Relaxed surfaces of Ga3Li2Ni2 (R-3m)

Miller indices refer to the conventional cell with roughly a = 4.1 Å, c = 18.6 Å. A slab's termination, or an adsorbate's site, needn't be the most stable one. Unless it was free, the lattice is the bulk crystal's, which may come from another functional.

A (0001) slab (6 Ga, 4 Li and 4 Ni atoms), relaxed in RPBE:
14
Lattice="4.148 0 0 -2.074 3.5923 0 0 0 26.0074" pbc="T T F"
Li 0 0 7.042
Ga 0 2.395 8.149
Ni 2.074 1.197 8.836
Ga 0 0 9.803
Ni 0 2.395 10.725
Ga 2.074 1.197 11.455
Li 0 0 12.579
Li 0 2.395 13.428
Ga 2.074 1.197 14.552
Ni 0 0 15.283
Ga 0 2.395 16.204
Ni 2.074 1.197 17.171
Ga 0 0 17.858
Li 0 2.395 18.965

A (0001) slab with H2O added as an adsorbate (18 Ga, 2 H, 12 Li, 12 Ni and 1 O atoms), relaxed in RPBE with the first 30 atoms held:
45
Lattice="0 7.1845 0 -6.222 3.5923 0 0 0 26.0074" pbc="T T F"
Li 0 0 5.792
Li -2.074 3.592 5.792
Li -4.148 7.185 5.792
Ga -4.148 2.395 6.899
Ga 0 2.395 6.899
Ga -2.074 5.987 6.899
Ni -2.074 1.197 7.586
Ni -4.148 4.79 7.586
Ni 0 4.79 7.586
Ga 0 0 8.553
Ga -2.074 3.592 8.553
Ga -4.148 7.185 8.553
Ni -4.148 2.395 9.475
Ni 0 2.395 9.475
Ni -2.074 5.987 9.475
Ga -2.074 1.197 10.205
Ga -4.148 4.79 10.205
Ga 0 4.79 10.205
Li 0 0 11.329
Li -2.074 3.592 11.329
Li -4.148 7.185 11.329
Li -4.148 2.395 12.178
Li 0 2.395 12.178
Li -2.074 5.987 12.178
Ga -2.074 1.197 13.302
Ga -4.148 4.79 13.302
Ga 0 4.79 13.302
Ni 0 0 14.033
Ni -2.074 3.592 14.033
Ni -4.148 7.185 14.033
Ga -0.001 2.396 15.006
Ga -2.073 5.989 14.951
Ga -4.147 9.578 14.951
Ni -4.14 4.786 15.922
Ni -6.218 8.399 15.928
Ni -2.086 8.369 15.945
Ga -0.003 0.028 16.625
Ga -2.063 3.575 16.594
Ga -4.15 7.181 16.625
Li -2.082 5.937 17.693
Li -4.172 9.587 17.7
Li -6.159 6.105 17.941
H -1.551 1.474 19.018
O -0.876 1.843 19.638
H -0.431 1.049 19.982

A (0001) slab with H2O added as an adsorbate (18 Ga, 2 H, 12 Li, 12 Ni and 1 O atoms), relaxed in RPBE with the first 30 atoms held:
45
Lattice="0 7.1845 0 -6.222 3.5923 0 0 0 26.0074" pbc="T T F"
Li 0 0 5.792
Li -2.074 3.592 5.792
Li -4.148 7.185 5.792
Ga -4.148 2.395 6.899
Ga 0 2.395 6.899
Ga -2.074 5.987 6.899
Ni -2.074 1.197 7.586
Ni -4.148 4.79 7.586
Ni 0 4.79 7.586
Ga 0 0 8.553
Ga -2.074 3.592 8.553
Ga -4.148 7.185 8.553
Ni -4.148 2.395 9.475
Ni 0 2.395 9.475
Ni -2.074 5.987 9.475
Ga -2.074 1.197 10.205
Ga -4.148 4.79 10.205
Ga 0 4.79 10.205
Li 0 0 11.329
Li -2.074 3.592 11.329
Li -4.148 7.185 11.329
Li -4.148 2.395 12.178
Li 0 2.395 12.178
Li -2.074 5.987 12.178
Ga -2.074 1.197 13.302
Ga -4.148 4.79 13.302
Ga 0 4.79 13.302
Ni 0 0 14.033
Ni -2.074 3.592 14.033
Ni -4.148 7.185 14.033
Ga -0.002 2.399 15.013
Ga -2.068 5.99 14.959
Ga -4.153 9.578 14.96
Ni -4.141 4.784 15.885
Ni 0 4.81 15.915
Ni -2.083 8.375 15.897
Ga -2.076 3.588 16.6
Ga -4.154 7.169 16.612
Ga -6.217 3.631 16.66
Li -2.055 5.979 17.713
Li -4.147 9.552 17.714
Li -0.037 2.557 17.954
H -6.168 4.388 19.293
O -6.148 5.252 19.777
H -5.252 5.286 20.153
